Relaxed structures from a DFT study of the etch step (*Si)2(*SiH)SiH + H(g) → (*Si)2SiH2 + *SiH (H• breaking the Si-Si dimer bond; doped with As; As in place of a subsurface Si, two bonds from the site) on Si(100)-(2×1), with one H on each dimer atom

They can include metastable forms and reference structures, such as a clean host or a free molecule. Learned potentials proposed many of the starting structures, and made any amorphous part.

A slab (AsH25Si55), relaxed in r2SCAN+rVV10 with the first 32 atoms held:
81
Lattice="10.8715 0 0 0 10.8715 0 0 0 25" pbc="T T F"
H 0.806 0.806 6.005
H 6.239 0.804 6
H 1.912 1.912 6.005
H 7.35 1.914 6
H 3.524 3.524 6.005
H 8.957 3.522 6
H 4.63 4.63 6.005
H 10.068 4.632 6
H 0.804 6.239 6
H 6.242 6.242 6.005
H 7.348 7.348 6.005
H 1.914 7.35 6
H 3.522 8.957 6
H 8.959 8.959 6.005
H 4.632 10.068 6
H 10.066 10.066 6.005
Si 0 0 6.928
Si 5.436 0 6.928
Si 2.718 2.718 6.928
Si 8.154 2.718 6.928
Si 0 5.436 6.928
Si 5.436 5.436 6.928
Si 2.718 8.154 6.928
Si 8.154 8.154 6.928
Si 4.077 1.359 8.287
Si 9.513 1.359 8.287
Si 1.359 4.077 8.287
Si 6.795 4.077 8.287
Si 4.077 6.795 8.287
Si 9.513 6.795 8.287
Si 1.359 9.513 8.287
Si 6.795 9.513 8.287
Si 5.474 2.69 9.643
Si 10.841 2.746 9.643
Si 8.184 5.396 9.644
Si 2.69 5.476 9.64
Si 0.02 8.132 9.645
Si 5.4 8.179 9.642
Si 2.74 10.849 9.641
Si 8.133 0.021 9.65
Si 1.348 1.356 10.907
Si 4.045 4.046 10.892
Si 6.842 6.838 10.895
Si 9.493 9.49 10.93
Si 6.8 1.365 11.093
Si 9.533 4.094 11.1
Si 1.343 6.783 11.082
Si 4.075 9.515 11.083
Si 2.694 2.712 12.243
As 5.458 5.434 12.246
Si 10.865 10.86 12.228
Si 8.194 8.107 12.298
Si 8.166 2.733 12.489
Si 10.834 5.493 12.511
Si 2.699 8.154 12.462
Si 5.437 10.87 12.474
Si 9.588 1.273 13.73
Si 3.967 1.397 13.705
Si 1.402 4.016 13.707
Si 6.876 9.448 13.71
Si 1.247 9.558 13.733
Si 6.731 4.116 13.822
Si 4.127 6.745 13.758
Si 9.307 6.739 13.839
Si 2.186 0.479 14.929
Si 0.508 2.208 14.934
Si 4.875 3.17 14.923
Si 3.209 4.901 14.928
Si 10.327 8.583 14.905
Si 8.674 10.341 14.939
Si 5.889 7.744 14.976
Si 7.217 5.813 15.416
H 2.588 0.125 16.323
H 0.133 2.586 16.329
H 5.262 2.793 16.312
H 2.861 5.315 16.317
H 6.04 5.296 16.283
H 5.312 8.218 16.27
H 10.731 8.298 16.316
H 8.289 10.725 16.329
H 8.271 5.731 16.465

A slab (AsH25Si55), relaxed in r2SCAN+rVV10 with the first 32 atoms held:
81
Lattice="10.8715 0 0 0 10.8715 0 0 0 25" pbc="T T F"
H 0.806 0.806 6.005
H 6.239 0.804 6
H 1.912 1.912 6.005
H 7.35 1.914 6
H 3.524 3.524 6.005
H 8.957 3.522 6
H 4.63 4.63 6.005
H 10.068 4.632 6
H 0.804 6.239 6
H 6.242 6.242 6.005
H 7.348 7.348 6.005
H 1.914 7.35 6
H 3.522 8.957 6
H 8.959 8.959 6.005
H 4.632 10.068 6
H 10.066 10.066 6.005
Si 0 0 6.928
Si 5.436 0 6.928
Si 2.718 2.718 6.928
Si 8.154 2.718 6.928
Si 0 5.436 6.928
Si 5.436 5.436 6.928
Si 2.718 8.154 6.928
Si 8.154 8.154 6.928
Si 4.077 1.359 8.287
Si 9.513 1.359 8.287
Si 1.359 4.077 8.287
Si 6.795 4.077 8.287
Si 4.077 6.795 8.287
Si 9.513 6.795 8.287
Si 1.359 9.513 8.287
Si 6.795 9.513 8.287
Si 8.129 0.023 9.643
Si 5.477 2.683 9.649
Si 10.863 2.737 9.643
Si 8.17 5.403 9.642
Si 2.685 5.474 9.644
Si 0.024 8.129 9.644
Si 5.397 8.177 9.64
Si 2.732 10.869 9.645
Si 4.036 4.039 10.895
Si 6.798 6.808 10.916
Si 9.513 9.513 10.915
Si 1.382 1.391 10.958
Si 6.8 1.343 11.099
Si 9.515 4.071 11.054
Si 1.35 6.794 11.093
Si 4.08 9.532 11.056
Si 0.005 0.006 12.236
Si 2.764 2.725 12.329
As 5.413 5.389 12.285
Si 8.157 8.153 12.252
Si 2.727 8.187 12.444
Si 8.168 2.732 12.46
Si 10.85 5.415 12.464
Si 5.414 10.863 12.484
Si 9.593 1.294 13.722
Si 1.409 4.023 13.749
Si 9.441 6.857 13.726
Si 6.865 9.442 13.72
Si 1.296 9.601 13.727
Si 4.102 1.467 13.794
Si 6.7 4.029 13.812
Si 4.11 6.772 13.769
Si 2.253 0.52 14.931
Si 7.644 5.903 14.916
Si 5.968 7.634 14.94
Si 10.364 8.668 14.931
Si 8.659 10.372 14.932
Si 0.52 2.201 14.956
Si 2.538 5.602 15.063
Si 5.033 3.122 15.177
H 1.506 6.688 15.223
H 5.954 2.307 16.061
H 2.575 0.123 16.335
H 0.129 2.564 16.349
H 8.004 5.544 16.319
H 5.564 7.989 16.331
H 10.715 8.307 16.335
H 8.281 10.74 16.327
H 2.956 5.224 16.43

A slab (AsH25Si55), relaxed in r2SCAN+rVV10 with the first 32 atoms held:
81
Lattice="10.8715 0 0 0 10.8715 0 0 0 25" pbc="T T F"
H 0.806 0.806 6.006
H 6.239 0.804 6
H 1.912 1.912 6.006
H 7.35 1.914 6
H 3.524 3.524 6.006
H 8.957 3.522 6
H 4.63 4.63 6.006
H 10.068 4.632 6
H 0.804 6.239 6
H 6.242 6.242 6.006
H 7.348 7.348 6.006
H 1.914 7.35 6
H 3.522 8.957 6
H 8.959 8.959 6.006
H 4.632 10.068 6
H 10.066 10.066 6.006
Si 0 0 6.928
Si 5.436 0 6.928
Si 2.718 2.718 6.928
Si 8.154 2.718 6.928
Si 0 5.436 6.928
Si 5.436 5.436 6.928
Si 2.718 8.154 6.928
Si 8.154 8.154 6.928
Si 4.077 1.359 8.287
Si 9.513 1.359 8.287
Si 1.359 4.077 8.287
Si 6.795 4.077 8.287
Si 4.077 6.795 8.287
Si 9.513 6.795 8.287
Si 1.359 9.513 8.287
Si 6.795 9.513 8.287
Si 2.73 -0.001 9.644
Si 8.132 0.021 9.644
Si 5.478 2.682 9.65
Si 10.865 2.734 9.647
Si 8.169 5.406 9.642
Si 2.689 5.47 9.645
Si 0.023 8.13 9.643
Si 5.401 8.176 9.637
Si 4.045 4.042 10.898
Si 6.796 6.809 10.915
Si 9.516 9.512 10.919
Si 1.389 1.392 10.966
Si 4.078 9.53 11.048
Si 6.802 1.34 11.1
Si 9.509 4.067 11.055
Si 1.349 6.792 11.089
Si 0.011 0.003 12.239
Si 2.782 2.723 12.337
As 5.433 5.373 12.293
Si 8.155 8.152 12.253
Si 2.723 8.186 12.437
Si 8.17 2.726 12.466
Si 10.845 5.416 12.46
Si 5.411 10.855 12.476
Si 9.593 1.286 13.726
Si 1.403 4.016 13.732
Si 4.12 6.773 13.738
Si 9.431 6.85 13.728
Si 6.866 9.445 13.725
Si 1.299 9.597 13.731
Si 4.12 1.453 13.806
Si 6.716 3.984 13.857
Si 2.26 0.515 14.94
Si 7.636 5.893 14.93
Si 5.965 7.633 14.932
Si 10.36 8.662 14.93
Si 8.657 10.372 14.942
Si 0.522 2.196 14.951
Si 2.621 5.525 15.052
Si 5.69 2.442 15.265
H 1.649 6.567 15.507
H 4.796 3.355 16.067
H 2.572 0.116 16.345
H 0.14 2.567 16.345
H 3.247 4.939 16.261
H 8.008 5.567 16.338
H 5.548 7.98 16.322
H 10.726 8.289 16.327
H 8.295 10.725 16.343

A slab (AsH25Si55, net moment 1 μB), relaxed in r2SCAN+rVV10 with the first 32 atoms held:
81
Lattice="10.8715 0 0 0 10.8715 0 0 0 25" pbc="T T F"
H 0.806 0.806 6.005
H 6.239 0.804 6
H 1.912 1.912 6.005
H 7.35 1.914 6
H 3.524 3.524 6.005
H 8.957 3.522 6
H 4.63 4.63 6.005
H 10.068 4.632 6
H 0.804 6.239 6
H 6.242 6.242 6.005
H 7.348 7.348 6.005
H 1.914 7.35 6
H 3.522 8.957 6
H 8.959 8.959 6.005
H 4.632 10.068 6
H 10.066 10.066 6.005
Si 0 0 6.928
Si 5.436 0 6.928
Si 2.718 2.718 6.928
Si 8.154 2.718 6.928
Si 0 5.436 6.928
Si 5.436 5.436 6.928
Si 2.718 8.154 6.928
Si 8.154 8.154 6.928
Si 4.077 1.359 8.287
Si 9.513 1.359 8.287
Si 1.359 4.077 8.287
Si 6.795 4.077 8.287
Si 4.077 6.795 8.287
Si 9.513 6.795 8.287
Si 1.359 9.513 8.287
Si 6.795 9.513 8.287
Si 8.134 0.021 9.638
Si 5.471 2.684 9.637
Si 10.867 2.732 9.637
Si 8.17 5.409 9.635
Si 2.684 5.471 9.637
Si 0.021 8.133 9.638
Si 5.408 8.17 9.635
Si 2.732 10.868 9.637
Si 1.377 1.377 10.95
Si 4.017 4.017 10.883
Si 6.83 6.83 10.919
Si 9.521 9.52 10.913
Si 9.522 4.076 11.04
Si 4.076 9.522 11.039
Si 6.799 1.351 11.08
Si 1.351 6.798 11.081
Si 0.006 0.005 12.213
As 5.402 5.402 12.225
Si 8.169 8.168 12.226
Si 2.732 2.732 12.285
Si 8.191 2.713 12.426
Si 10.845 5.433 12.447
Si 2.714 8.191 12.427
Si 5.434 10.845 12.447
Si 9.597 1.281 13.711
Si 4.019 1.385 13.714
Si 1.386 4.018 13.715
Si 6.785 4.114 13.722
Si 4.114 6.784 13.724
Si 9.439 6.878 13.702
Si 6.878 9.439 13.702
Si 1.281 9.596 13.711
Si 2.207 0.505 14.927
Si 0.505 2.206 14.927
Si 7.652 5.956 14.9
Si 5.957 7.651 14.901
Si 10.365 8.663 14.912
Si 8.664 10.364 14.912
Si 5.272 2.874 14.979
Si 2.873 5.273 14.979
H 4.1 4.076 15.395
H 5.957 2.267 16.16
H 2.27 5.954 16.164
H 2.587 0.121 16.319
H 0.121 2.586 16.32
H 8.013 5.538 16.288
H 5.539 8.013 16.289
H 10.74 8.279 16.306
H 8.278 10.74 16.305

A slab (AsH25Si55), relaxed in r2SCAN+rVV10 with the first 32 atoms held:
81
Lattice="10.8715 0 0 0 10.8715 0 0 0 25" pbc="T T F"
H 0.806 0.806 6.005
H 6.239 0.804 6
H 1.912 1.912 6.005
H 7.35 1.914 6
H 3.524 3.524 6.005
H 8.957 3.522 6
H 4.63 4.63 6.005
H 10.068 4.632 6
H 0.804 6.239 6
H 6.242 6.242 6.005
H 7.348 7.348 6.005
H 1.914 7.35 6
H 3.522 8.957 6
H 8.959 8.959 6.005
H 4.632 10.068 6
H 10.066 10.066 6.005
Si 0 0 6.928
Si 5.436 0 6.928
Si 2.718 2.718 6.928
Si 8.154 2.718 6.928
Si 0 5.436 6.928
Si 5.436 5.436 6.928
Si 2.718 8.154 6.928
Si 8.154 8.154 6.928
Si 4.077 1.359 8.287
Si 9.513 1.359 8.287
Si 1.359 4.077 8.287
Si 6.795 4.077 8.287
Si 4.077 6.795 8.287
Si 9.513 6.795 8.287
Si 1.359 9.513 8.287
Si 6.795 9.513 8.287
Si 8.129 0.023 9.643
Si 5.477 2.683 9.649
Si 10.863 2.737 9.643
Si 8.17 5.403 9.642
Si 2.685 5.474 9.644
Si 0.024 8.13 9.644
Si 5.397 8.177 9.64
Si 2.732 10.869 9.645
Si 4.036 4.039 10.895
Si 6.798 6.808 10.916
Si 9.513 9.513 10.915
Si 1.382 1.391 10.958
Si 6.8 1.343 11.099
Si 9.515 4.071 11.054
Si 1.35 6.794 11.093
Si 4.08 9.532 11.056
Si 0.005 0.006 12.236
Si 2.764 2.725 12.329
As 5.413 5.389 12.285
Si 8.157 8.153 12.252
Si 2.727 8.187 12.444
Si 8.168 2.732 12.46
Si 10.85 5.415 12.464
Si 5.414 10.863 12.484
Si 9.593 1.294 13.722
Si 1.409 4.023 13.749
Si 9.441 6.857 13.726
Si 6.865 9.442 13.72
Si 1.296 9.601 13.727
Si 4.103 1.467 13.794
Si 6.7 4.029 13.812
Si 4.11 6.773 13.769
Si 2.254 0.52 14.931
Si 7.644 5.903 14.916
Si 5.968 7.634 14.94
Si 10.364 8.668 14.931
Si 8.659 10.372 14.932
Si 0.52 2.201 14.956
Si 2.538 5.602 15.063
Si 5.034 3.12 15.178
H 1.506 6.688 15.225
H 5.958 2.304 16.058
H 2.575 0.123 16.335
H 0.129 2.564 16.349
H 8.004 5.544 16.319
H 5.564 7.989 16.332
H 10.715 8.307 16.335
H 8.281 10.74 16.327
H 2.957 5.223 16.43
